Relaxed surfaces of NaBiSe2 (Fd-3m)

Miller indices refer to the conventional cell with roughly a = 11.9 Å. A slab's termination, or an adsorbate's site, needn't be the most stable one. Unless it was free, the lattice is the bulk crystal's, which may come from another functional.

A (100) slab (8 Bi, 8 Na and 16 Se atoms), relaxed in r2SCAN+rVV10:
32
Lattice="8.4119 0 0 0 8.4119 0 0 0 23.7912" pbc="T T F"
Se 6.309 2.007 7.401
Se 6.309 6.405 7.401
Se 2.103 2.127 7.484
Na 4.254 4.206 7.453
Na 8.363 4.206 7.453
Se 2.103 6.285 7.484
Bi 4.307 0 7.573
Bi 8.311 0 7.573
Se 4.213 0 10.307
Se 8.405 0 10.307
Na 6.309 2.141 10.322
Bi 2.103 2.197 10.272
Bi 2.103 6.215 10.272
Na 6.309 6.271 10.322
Se 0.044 4.206 10.414
Se 4.162 4.206 10.414
Se 2.103 2.147 13.377
Se 2.103 6.265 13.377
Na 0.038 0 13.469
Na 4.168 0 13.469
Se 6.309 2.096 13.484
Bi 0.094 4.206 13.519
Bi 4.112 4.206 13.519
Se 6.309 6.316 13.484
Bi 6.309 2.002 16.218
Bi 6.309 6.41 16.218
Na 2.103 2.055 16.338
Se 0.024 4.206 16.307
Se 4.182 4.206 16.307
Na 2.103 6.357 16.338
Se 4.302 0 16.39
Se 8.316 0 16.39

A (210) slab (16 Bi, 16 Na and 32 Se atoms), relaxed in r2SCAN+rVV10:
64
Lattice="11.8963 0 0 -5.9481 13.3004 0 0 0 24.1961" pbc="T T F"
Se 5.873 10.666 7.376
Se 3.044 3.993 7.483
Na 0.038 4.073 7.52
Se 8.969 4.056 7.505
Se -0.257 10.601 7.492
Na -3.167 10.735 7.64
Bi 3.279 10.767 7.61
Bi 5.893 4.047 7.678
Se 5.998 6.518 8.656
Se 3.004 13.225 8.7
Se 3.014 0.072 8.768
Bi 8.923 6.369 8.841
Na 3.01 6.568 8.803
Se 0 6.677 8.82
Bi -0.194 13.043 8.786
Na 5.995 13.192 8.792
Bi 2.955 2.68 9.942
Na 8.978 2.646 10.016
Se 5.975 2.705 10.028
Bi -0.137 9.286 9.968
Na 5.965 9.346 9.972
Se 2.979 9.36 9.957
Se 0.071 2.652 10.085
Se -2.977 9.321 10.244
Se 0.009 12.033 11.319
Bi 0.162 5.348 11.415
Se 2.939 5.329 11.441
Na 5.912 5.331 11.394
Se 8.908 5.363 11.409
Na -2.991 12.016 11.4
Bi 3.05 11.985 11.422
Se 5.913 11.985 11.482
Se -0.035 7.965 12.714
Bi 0.162 1.302 12.781
Se 2.939 1.322 12.755
Na 5.912 1.319 12.802
Se 8.908 1.288 12.787
Na 2.957 7.934 12.796
Bi -2.898 7.966 12.774
Se 5.957 7.918 12.877
Se 2.971 10.63 13.953
Se 0.071 3.998 14.111
Se 5.975 3.946 14.168
Na 8.978 4.004 14.18
Se -2.969 10.59 14.239
Na 0.017 10.604 14.225
Bi 5.811 10.665 14.228
Bi 2.955 3.97 14.254
Na 3.01 0.082 15.393
Bi 8.923 0.281 15.356
Se 3.014 6.578 15.428
Na 0.046 6.758 15.404
Bi 5.754 6.907 15.41
Se 5.948 13.273 15.376
Se 5.998 0.132 15.54
Se -2.944 6.725 15.496
Bi 5.893 2.603 16.518
Bi -2.669 9.184 16.586
Na 2.781 9.215 16.556
Na 0.038 2.577 16.676
Se 8.969 2.594 16.691
Se 3.044 2.658 16.713
Se 5.691 9.35 16.704
Se -0.075 9.284 16.82
